Relaxed structures from a DFT study of interstitial Ti at the 90° Shockley partial in Si (Fd-3m)

They can include metastable forms and reference structures, such as a clean host or a free molecule. Learned potentials proposed many of the starting structures, and made any amorphous part.

The defect in the dipole's cell (Si576Ti, charge +2, net moment 2 μB), relaxed in r2SCAN:
577
Lattice="18.8602 -18.9094 0.0129 21.0645 18.9094 -0.0214 0 0 15.3992" pbc="T T T"
Si 19.643 -16.149 0.02
Si 21.831 -15.348 0.02
Si 15.076 -12.992 0.016
Si 21.739 -12.991 0.014
Si 17.298 -12.2 0.017
Si 23.924 -12.163 0.012
Si 10.552 -9.848 0.016
Si 17.262 -9.836 0.013
Si 23.898 -9.822 0.008
Si 19.489 -9.054 0.011
Si 19.516 -6.694 0.011
Si 8.26 -5.881 0.01
Si 15.072 -5.895 0.006
Si 21.745 -5.909 0.008
Si 28.341 -5.949 0.018
Si 21.839 -3.551 0.008
Si 28.39 -3.605 0.022
Si 15.168 -3.529 0.004
Si 3.682 -2.756 0.021
Si 17.442 -2.756 0.005
Si 24.08 -2.779 -0.001
Si 17.736 -0.407 0.013
Si 1.084 0.398 0.032
Si 19.974 0.4 -0.005
Ti 29.194 0.99 0.017
Si 20.254 2.749 0.006
Si 34.035 2.708 0.019
Si 7.34 2.79 0.002
Si 13.743 2.894 0.016
Si 15.952 3.605 0.007
Si 22.502 3.551 0.006
Si 36.242 3.555 0.004
Si 16.014 5.939 0.009
Si 22.61 5.908 0.004
Si 29.358 5.927 0.012
Si 18.224 6.711 0.003
Si 24.853 6.685 0.008
Si 31.632 6.659 0.001
Si 11.643 9.059 -0.011
Si 18.248 9.056 0.004
Si 24.89 9.052 0.003
Si 13.849 9.819 0.023
Si 20.454 9.85 -0.002
Si 27.125 9.833 0.013
Si 20.423 12.205 -0.003
Si 27.103 12.21 0.001
Si 16.023 12.934 -0.009
Si 22.631 12.996 -0.004
Si 22.539 15.354 -0.006
Si 18.111 16.13 -0.007
Si 30.608 -2.894 0.133
Si 3.35 -0.398 0.082
Si 7.63 0.428 0.073
Si 29.332 3.544 0.08
Si 13.83 12.152 0.053
Si 13.349 0.612 0.263
Si 31.191 -0.672 0.651
Si 11.135 0.616 1.255
Si 33.367 -0.6 1.704
Si 11.72 -3.422 1.806
Si 10.578 2.867 1.76
Si 16.33 -16.144 1.946
Si 18.53 -15.342 1.946
Si 18.425 -12.987 1.94
Si 25.024 -12.96 1.923
Si 13.91 -12.245 1.94
Si 20.632 -12.198 1.937
Si 13.897 -9.854 1.932
Si 20.597 -9.843 1.934
Si 27.186 -9.822 1.906
Si 16.138 -9.059 1.94
Si 29.405 -9.101 1.925
Si 9.434 -9.035 1.946
Si 22.805 -9.047 1.934
Si 29.4 -6.781 1.933
Si 16.167 -6.683 1.942
Si 22.83 -6.698 1.932
Si 9.436 -6.631 1.931
Si 18.415 -5.908 1.938
Si 25.047 -5.923 1.924
Si 11.689 -5.821 1.87
Si 25.13 -3.572 1.929
Si 4.835 -3.533 1.95
Si 18.515 -3.544 1.941
Si 33.755 -2.898 1.933
Si 20.767 -2.754 1.932
Si 27.352 -2.82 1.944
Si 14.058 -2.701 1.909
Si 27.593 -0.468 1.905
Si 21.034 -0.403 1.916
Si 23.303 0.401 1.884
Si 37.721 0.407 1.923
Si 23.607 2.748 1.92
Si 4.076 2.76 1.935
Si 16.964 2.755 1.936
Si 32.777 3.408 1.93
Si 19.19 3.548 1.934
Si 25.899 3.508 1.944
Si 6.227 3.607 1.905
Si 12.711 3.729 1.921
Si 32.734 5.819 1.927
Si 19.294 5.903 1.929
Si 25.978 5.884 1.925
Si 12.734 6.036 1.93
Si 14.949 6.736 1.934
Si 21.516 6.701 1.929
Si 8.342 6.764 1.861
Si 28.267 9.044 1.938
Si 14.954 9.064 1.944
Si 21.554 9.06 1.927
Si 17.153 9.845 1.929
Si 23.778 9.849 1.927
Si 17.121 12.187 1.929
Si 23.756 12.213 1.924
Si 19.312 12.986 1.923
Si 25.979 13.011 1.927
Si 19.217 15.336 1.918
Si 21.401 16.143 1.918
Si 21.089 18.501 1.93
Si 31.593 -6.02 2.015
Si 7.058 -2.705 1.957
Si 14.529 -0.373 2.01
Si 4.48 0.414 2.002
Si 16.747 0.401 1.961
Si 30.445 2.666 2.027
Si 28.239 6.642 1.977
Si 31.583 -3.693 2.085
Si 6.793 -0.339 2.108
Si 29.845 0.317 2.385
Si 11.234 -0.341 3.463
Si 34.276 0.352 3.709
Si 9.468 3.682 3.695
Si 26.088 -9.075 3.839
Si 12.78 -9.028 3.849
Si 12.793 -6.628 3.826
Si 24.074 -2.765 3.849
Si 10.66 -2.648 3.755
Si 24.299 -0.411 3.825
Si 36.583 -0.418 3.791
Si 26.517 0.382 3.789
Si 34 2.713 3.843
Si 13.684 2.782 3.828
Si 36.223 3.54 3.841
Si 22.623 5.909 3.848
Si 9.449 6.006 3.764
Si 24.908 9.066 3.847
Si 20.415 12.194 3.849
Si 27.147 12.257 3.847
Si 22.621 12.986 3.847
Si 22.522 15.342 3.842
Si 18.114 16.144 3.84
Si 19.649 -16.145 3.872
Si 21.834 -15.342 3.872
Si 15.071 -13.005 3.862
Si 21.734 -12.992 3.863
Si 17.294 -12.21 3.863
Si 23.927 -12.196 3.858
Si 10.55 -9.864 3.865
Si 23.889 -9.854 3.856
Si 17.264 -9.846 3.86
Si 19.49 -9.06 3.859
Si 19.52 -6.701 3.857
Si 26.089 -6.748 3.851
Si 28.304 -6.048 3.853
Si 15.056 -5.869 3.865
Si 21.745 -5.908 3.856
Si 8.323 -5.8 3.865
Si 28.325 -3.74 3.865
Si 21.846 -3.553 3.852
Si 34.824 -3.614 3.885
Si 15.127 -3.492 3.87
Si 8.312 -3.385 3.855
Si 3.657 -2.766 3.865
Si 17.421 -2.743 3.867
Si 3.337 -0.405 3.873
Si 17.72 -0.394 3.922
Si 1.106 0.406 3.851
Si 13.431 0.425 3.902
Si 19.991 0.398 3.876
Si 20.267 2.749 3.855
Si 26.989 2.703 3.884
Si 7.294 2.892 3.857
Si 22.517 3.547 3.85
Si 15.901 3.553 3.857
Si 29.367 5.816 3.91
Si 15.992 5.904 3.858
Si 31.614 6.64 3.858
Si 18.206 6.688 3.853
Si 24.868 6.691 3.851
Si 11.641 6.77 3.851
Si 18.237 9.037 3.85
Si 11.638 9.09 3.858
Si 13.855 9.813 3.874
Si 20.444 9.839 3.852
Si 27.147 9.865 3.857
Si 13.843 12.136 3.906
Si 16.021 12.953 3.861
Si 30.462 -2.885 4.014
Si 29.328 3.407 3.976
Si 7.703 0.602 4.125
Si 29.891 -0.651 4.584
Si 9.906 0.607 5.125
Si 27.673 -0.622 5.545
Si 10.445 2.85 5.628
Si 11.71 -3.433 5.74
Si 33.428 -0.436 5.725
Si 37.703 0.398 5.714
Si 8.356 6.745 5.714
Si 21.107 18.509 5.747
Si 16.305 -16.153 5.792
Si 18.512 -15.354 5.796
Si 18.415 -12.996 5.792
Si 25.022 -12.946 5.797
Si 13.945 -12.201 5.786
Si 20.624 -12.208 5.79
Si 20.587 -9.853 5.787
Si 13.917 -9.826 5.772
Si 27.193 -9.832 5.76
Si 22.795 -9.063 5.78
Si 29.398 -9.069 5.793
Si 9.431 -9.044 5.79
Si 16.153 -9.046 5.783
Si 16.181 -6.679 5.779
Si 22.813 -6.717 5.782
Si 29.396 -6.747 5.801
Si 9.435 -6.642 5.786
Si 25.024 -5.951 5.776
Si 31.6 -6.007 5.837
Si 18.426 -5.906 5.782
Si 11.682 -5.83 5.764
Si 25.081 -3.616 5.78
Si 4.82 -3.55 5.781
Si 18.531 -3.548 5.779
Si 27.291 -2.907 5.771
Si 20.781 -2.752 5.779
Si 33.708 -2.798 5.785
Si 7.028 -2.708 5.772
Si 14.019 -2.695 5.819
Si 21.065 -0.404 5.789
Si 4.317 0.408 5.825
Si 16.59 0.407 5.847
Si 23.304 0.404 5.771
Si 16.953 2.749 5.784
Si 4.078 2.772 5.785
Si 23.598 2.753 5.779
Si 19.186 3.54 5.777
Si 25.871 3.532 5.785
Si 32.863 3.517 5.793
Si 6.235 3.629 5.802
Si 12.657 3.583 5.754
Si 12.702 5.928 5.762
Si 19.293 5.899 5.776
Si 25.972 5.897 5.779
Si 32.789 5.888 5.779
Si 14.914 6.692 5.782
Si 21.519 6.691 5.775
Si 28.229 6.662 5.803
Si 14.937 9.032 5.795
Si 28.261 9.05 5.782
Si 21.554 9.051 5.774
Si 17.143 9.814 5.775
Si 23.778 9.837 5.773
Si 17.123 12.156 5.772
Si 23.751 12.202 5.769
Si 19.307 12.986 5.771
Si 25.972 12.995 5.77
Si 19.22 15.343 5.768
Si 21.406 16.146 5.768
Si 31.583 -3.683 5.89
Si 6.526 -0.374 5.886
Si 14.266 -0.334 5.948
Si 30.643 2.68 5.89
Si 31.25 0.378 6.172
Si 9.814 -0.373 7.31
Si 10.409 -2.681 7.597
Si 24.443 -0.414 7.643
Si 26.758 0.337 7.553
Si 34.521 0.373 7.616
Si 9.464 3.674 7.587
Si 9.441 5.997 7.641
Si 19.64 -16.149 7.723
Si 21.828 -15.348 7.722
Si 15.074 -12.993 7.716
Si 21.738 -12.991 7.715
Si 17.296 -12.2 7.718
Si 23.923 -12.164 7.713
Si 10.551 -9.859 7.717
Si 17.263 -9.835 7.714
Si 23.897 -9.822 7.709
Si 19.489 -9.052 7.712
Si 12.787 -9.049 7.698
Si 26.105 -9.043 7.685
Si 12.816 -6.664 7.675
Si 19.518 -6.692 7.712
Si 26.125 -6.704 7.7
Si 8.26 -5.882 7.71
Si 15.072 -5.895 7.706
Si 21.746 -5.904 7.708
Si 28.337 -5.939 7.721
Si 28.382 -3.595 7.73
Si 34.814 -3.639 7.683
Si 8.186 -3.508 7.699
Si 15.169 -3.529 7.705
Si 21.849 -3.546 7.709
Si 3.681 -2.756 7.72
Si 17.444 -2.756 7.705
Si 24.083 -2.756 7.701
Si 17.742 -0.407 7.713
Si 36.728 -0.413 7.669
Si 1.08 0.397 7.736
Si 19.983 0.398 7.696
Si 20.258 2.747 7.704
Si 27.022 2.696 7.668
Si 34.021 2.707 7.718
Si 7.339 2.79 7.702
Si 13.744 2.894 7.715
Si 29.327 3.44 7.739
Si 22.506 3.546 7.703
Si 15.953 3.604 7.706
Si 36.229 3.553 7.708
Si 29.364 5.835 7.716
Si 16.014 5.939 7.707
Si 22.615 5.904 7.702
Si 11.644 6.738 7.682
Si 18.224 6.71 7.702
Si 24.858 6.682 7.704
Si 31.61 6.65 7.699
Si 24.892 9.048 7.702
Si 11.642 9.061 7.69
Si 18.248 9.056 7.703
Si 13.848 9.818 7.719
Si 20.454 9.85 7.698
Si 27.128 9.829 7.709
Si 13.83 12.15 7.748
Si 20.423 12.205 7.696
Si 27.105 12.205 7.699
Si 16.022 12.936 7.687
Si 22.631 12.996 7.696
Si 22.538 15.354 7.694
Si 18.108 16.133 7.689
Si 30.594 -2.863 7.846
Si 3.347 -0.398 7.784
Si 7.63 0.428 7.773
Si 13.35 0.612 7.963
Si 31.142 -0.622 8.341
Si 11.136 0.616 8.954
Si 33.335 -0.614 9.365
Si 11.72 -3.423 9.506
Si 10.578 2.866 9.459
Si 16.321 -16.146 9.647
Si 18.523 -15.344 9.648
Si 18.423 -12.988 9.64
Si 25.024 -12.961 9.623
Si 13.9 -12.251 9.639
Si 20.631 -12.198 9.638
Si 13.895 -9.859 9.63
Si 20.597 -9.843 9.634
Si 27.185 -9.823 9.606
Si 16.135 -9.061 9.64
Si 29.402 -9.099 9.626
Si 9.432 -9.037 9.642
Si 22.805 -9.045 9.634
Si 29.398 -6.778 9.632
Si 16.167 -6.685 9.642
Si 22.832 -6.695 9.632
Si 9.436 -6.633 9.63
Si 18.415 -5.908 9.638
Si 25.048 -5.914 9.624
Si 11.688 -5.822 9.569
Si 25.138 -3.562 9.626
Si 4.834 -3.533 9.648
Si 18.518 -3.544 9.641
Si 33.753 -2.902 9.624
Si 20.77 -2.752 9.631
Si 14.058 -2.701 9.608
Si 21.049 -0.402 9.617
Si 27.605 -0.433 9.589
Si 23.321 0.392 9.569
Si 37.705 0.404 9.621
Si 23.614 2.741 9.616
Si 4.076 2.76 9.635
Si 16.966 2.755 9.635
Si 32.735 3.393 9.63
Si 19.191 3.547 9.631
Si 25.902 3.5 9.606
Si 6.227 3.607 9.605
Si 12.712 3.728 9.62
Si 32.724 5.807 9.619
Si 19.295 5.902 9.628
Si 25.984 5.874 9.618
Si 12.734 6.035 9.629
Si 28.244 6.637 9.649
Si 14.949 6.736 9.632
Si 21.518 6.7 9.625
Si 8.341 6.764 9.562
Si 28.267 9.036 9.634
Si 14.954 9.062 9.641
Si 21.554 9.059 9.625
Si 17.152 9.845 9.628
Si 23.779 9.846 9.625
Si 17.12 12.188 9.625
Si 23.756 12.212 9.624
Si 19.31 12.987 9.622
Si 25.979 13.01 9.624
Si 19.215 15.338 9.614
Si 21.399 16.143 9.617
Si 21.079 18.501 9.632
Si 31.595 -6.03 9.711
Si 27.353 -2.789 9.654
Si 7.058 -2.705 9.656
Si 14.53 -0.373 9.709
Si 4.478 0.414 9.703
Si 16.749 0.401 9.66
Si 30.389 2.655 9.72
Si 31.586 -3.71 9.764
Si 6.792 -0.339 9.808
Si 29.804 0.351 9.966
Si 11.235 -0.341 11.162
Si 34.242 0.335 11.383
Si 9.468 3.681 11.394
Si 26.089 -9.073 11.538
Si 12.778 -9.029 11.546
Si 26.092 -6.745 11.548
Si 12.793 -6.629 11.525
Si 24.076 -2.761 11.546
Si 10.66 -2.648 11.454
Si 24.306 -0.409 11.526
Si 36.563 -0.422 11.494
Si 26.525 0.38 11.492
Si 33.977 2.698 11.53
Si 13.685 2.782 11.527
Si 22.516 3.545 11.538
Si 36.207 3.532 11.544
Si 22.623 5.908 11.546
Si 9.45 6.005 11.463
Si 24.869 6.686 11.54
Si 18.237 9.038 11.549
Si 24.908 9.063 11.546
Si 27.146 9.867 11.548
Si 20.414 12.194 11.547
Si 27.146 12.259 11.545
Si 22.621 12.985 11.546
Si 22.52 15.341 11.541
Si 18.114 16.143 11.539
Si 19.649 -16.146 11.57
Si 21.835 -15.342 11.571
Si 15.064 -13.012 11.559
Si 21.735 -12.992 11.563
Si 17.289 -12.214 11.563
Si 23.927 -12.195 11.558
Si 10.549 -9.865 11.562
Si 23.89 -9.852 11.555
Si 17.262 -9.849 11.559
Si 19.488 -9.062 11.559
Si 19.52 -6.702 11.557
Si 28.305 -6.04 11.554
Si 15.055 -5.87 11.564
Si 21.745 -5.907 11.555
Si 8.323 -5.8 11.563
Si 28.327 -3.73 11.562
Si 21.848 -3.552 11.552
Si 34.825 -3.617 11.573
Si 15.126 -3.493 11.569
Si 8.311 -3.386 11.554
Si 3.656 -2.767 11.565
Si 17.42 -2.743 11.566
Si 3.334 -0.406 11.573
Si 17.72 -0.394 11.622
Si 1.102 0.405 11.55
Si 13.432 0.425 11.601
Si 19.991 0.397 11.57
Si 20.267 2.748 11.554
Si 26.976 2.706 11.562
Si 7.295 2.892 11.556
Si 15.901 3.553 11.556
Si 29.356 5.837 11.602
Si 15.992 5.905 11.557
Si 31.609 6.638 11.55
Si 18.206 6.688 11.551
Si 11.642 6.769 11.55
Si 11.638 9.088 11.556
Si 13.857 9.807 11.573
Si 20.444 9.839 11.55
Si 13.846 12.128 11.601
Si 16.022 12.949 11.56
Si 30.476 -2.905 11.695
Si 29.299 3.438 11.654
Si 7.704 0.602 11.824
Si 29.951 -0.643 12.138
Si 9.908 0.606 12.824
Si 27.764 -0.592 13.221
Si 10.445 2.85 13.327
Si 11.71 -3.432 13.439
Si 33.457 -0.451 13.445
Si 37.694 0.395 13.411
Si 8.356 6.744 13.413
Si 21.103 18.508 13.447
Si 16.306 -16.155 13.487
Si 18.513 -15.355 13.493
Si 18.415 -12.996 13.49
Si 25.023 -12.946 13.496
Si 13.938 -12.216 13.484
Si 20.625 -12.207 13.489
Si 20.589 -9.851 13.486
Si 13.91 -9.836 13.47
Si 27.193 -9.833 13.458
Si 16.148 -9.053 13.482
Si 22.798 -9.058 13.479
Si 29.399 -9.073 13.491
Si 9.431 -9.041 13.486
Si 29.398 -6.751 13.496
Si 16.177 -6.684 13.478
Si 22.82 -6.71 13.481
Si 9.435 -6.64 13.485
Si 31.605 -6.021 13.534
Si 18.423 -5.909 13.48
Si 25.034 -5.94 13.474
Si 11.682 -5.829 13.463
Si 18.527 -3.55 13.478
Si 25.101 -3.6 13.473
Si 4.82 -3.55 13.48
Si 27.314 -2.877 13.477
Si 20.778 -2.756 13.476
Si 33.716 -2.816 13.484
Si 7.029 -2.708 13.471
Si 14.018 -2.694 13.518
Si 21.053 -0.406 13.49
Si 4.319 0.408 13.523
Si 16.588 0.408 13.545
Si 23.29 0.41 13.454
Si 16.952 2.749 13.484
Si 4.08 2.772 13.483
Si 23.584 2.757 13.478
Si 19.186 3.541 13.475
Si 25.857 3.53 13.457
Si 32.851 3.486 13.503
Si 6.237 3.628 13.5
Si 12.658 3.582 13.453
Si 12.702 5.927 13.461
Si 19.292 5.899 13.476
Si 25.962 5.9 13.481
Si 32.774 5.871 13.472
Si 14.915 6.692 13.483
Si 21.518 6.692 13.472
Si 28.211 6.683 13.482
Si 14.937 9.032 13.497
Si 21.553 9.051 13.472
Si 28.255 9.069 13.482
Si 17.144 9.814 13.475
Si 23.778 9.837 13.471
Si 17.123 12.156 13.472
Si 23.751 12.202 13.468
Si 19.307 12.985 13.471
Si 25.972 12.995 13.469
Si 19.219 15.342 13.466
Si 21.406 16.146 13.468
Si 31.592 -3.699 13.571
Si 6.527 -0.374 13.584
Si 14.265 -0.334 13.647
Si 30.589 2.68 13.564
Si 31.243 0.333 13.796
Si 9.814 -0.373 15.009
Si 10.409 -2.68 15.296
Si 24.376 -0.431 15.345
Si 26.687 0.322 15.255
Si 34.53 0.378 15.333
Si 9.465 3.674 15.287
Si 9.441 5.996 15.34
Si 12.791 -9.047 15.398
Si 26.106 -9.045 15.383
Si 12.815 -6.662 15.374
Si 26.126 -6.705 15.397
Si 34.816 -3.64 15.39
Si 8.186 -3.507 15.398
Si 36.737 -0.416 15.376
Si 26.977 2.733 15.377
Si 11.646 6.737 15.381
